Relaxed structures: Fm-3m Au(100) on Fd-3m MgAl2O4(100)

4 cells of Au(100) on 1 of MgAl2O4(100), with [01-1] along [011]; the film is strained by −2.0% and −2.0% in the plane and +3.0% along its normal. The learned potential PET-MAD placed the film on the substrate, for up to three pairs of terminations. DFT then relaxed up to 6 Å on each side of the interface, with the rest of the substrate held and the rest of the film rigid, and the same atoms of each slab alone.

The interface (Al18Au24Mg9O36), relaxed in r2SCAN+rVV10:
87
Lattice="5.7005 0 0 0 5.7005 0 0 0 44.8" pbc="T T F"
O 1.285 3.203 6.74
O 4.088 4.568 7.289
Al 5.66 3.941 7.374
Mg 2.751 3.095 7.911
O 5.614 1.124 8.985
Al 4.183 5.614 9.023
O 2.785 1.272 9.09
O 0.094 4.374 9.115
Al 1.347 0.054 9.349
O 2.715 4.439 9.36
Mg 0.008 2.702 10.154
O 4.086 0.012 11.033
O 1.56 0.078 11.152
Al 2.87 1.448 11.177
Al 2.835 4.282 11.198
O 1.573 2.844 11.3
O 4.125 2.849 11.278
Mg 5.639 5.698 12.2
O 2.85 1.578 13.091
O 2.85 4.122 13.091
Al 1.425 2.85 13.199
Al 4.275 2.85 13.199
O 0 1.578 13.308
O 0 4.122 13.308
Mg 2.85 0 14.207
O 1.272 2.85 15.106
O 4.429 2.85 15.106
Al 0 1.425 15.215
Al 0 4.275 15.215
O 1.272 0 15.323
O 4.429 0 15.323
Mg 2.85 2.85 16.223
O 0 1.272 17.122
O 0 4.429 17.122
Al 1.425 0 17.23
Al 4.275 0 17.23
O 2.85 1.272 17.339
O 2.85 4.429 17.339
Mg 0 2.85 18.238
O 1.578 0 19.137
O 4.122 0 19.137
Al 2.85 1.425 19.246
Al 2.85 4.275 19.246
O 1.578 2.85 19.354
O 4.122 2.85 19.354
Mg 5.697 5.643 20.246
O 2.857 1.566 21.155
Al 1.428 2.83 21.247
O 2.851 4.131 21.181
O 5.646 1.561 21.294
Al 4.258 2.869 21.268
O 0.009 4.083 21.4
Mg 2.941 0.018 22.358
Al 5.64 1.336 23.099
O 1.274 2.719 23.088
O 4.439 2.793 23.307
O 1.281 0.083 23.441
Al 0.074 4.193 23.373
O 4.572 5.598 23.402
Mg 2.7 2.811 24.456
O 1.107 4.026 25.16
Al 1.583 5.695 25.262
O 2.832 1.148 25.374
Au 0.521 0.949 27.384
Au 3.47 1.087 27.494
Au 0.458 3.782 27.452
Au 3.357 3.93 27.503
Au 1.939 2.45 29.55
Au 4.807 2.458 29.563
Au 1.931 5.312 29.554
Au 4.795 5.316 29.567
Au 3.371 1.044 31.635
Au 0.511 3.887 31.634
Au 0.523 1.035 31.671
Au 3.36 3.893 31.678
Au 1.94 2.465 33.748
Au 4.79 2.465 33.748
Au 1.94 5.315 33.748
Au 4.79 5.315 33.748
Au 0.512 1.033 35.881
Au 3.362 1.033 35.881
Au 0.512 3.884 35.881
Au 3.362 3.884 35.881
Au 1.939 2.46 38
Au 4.79 2.46 38
Au 1.939 5.31 38
Au 4.79 5.31 38

The strained slab of Fm-3m Au(100) alone (Au24), relaxed in r2SCAN+rVV10:
24
Lattice="5.7005 0 0 0 5.7005 0 0 0 24" pbc="T T F"
Au 0.511 1.04 6.814
Au 3.362 1.04 6.814
Au 0.514 3.89 6.814
Au 3.364 3.891 6.814
Au 1.937 2.466 8.883
Au 4.787 2.465 8.883
Au 1.937 5.316 8.883
Au 4.787 5.316 8.883
Au 0.511 1.041 10.976
Au 3.361 1.041 10.977
Au 0.511 3.892 10.977
Au 3.361 3.892 10.976
Au 1.936 2.467 13.058
Au 4.786 2.467 13.058
Au 1.936 5.317 13.058
Au 4.786 5.317 13.058
Au 0.508 1.035 15.191
Au 3.358 1.035 15.191
Au 0.508 3.886 15.191
Au 3.358 3.886 15.191
Au 1.935 2.462 17.311
Au 4.785 2.462 17.311
Au 1.935 5.312 17.311
Au 4.785 5.312 17.311
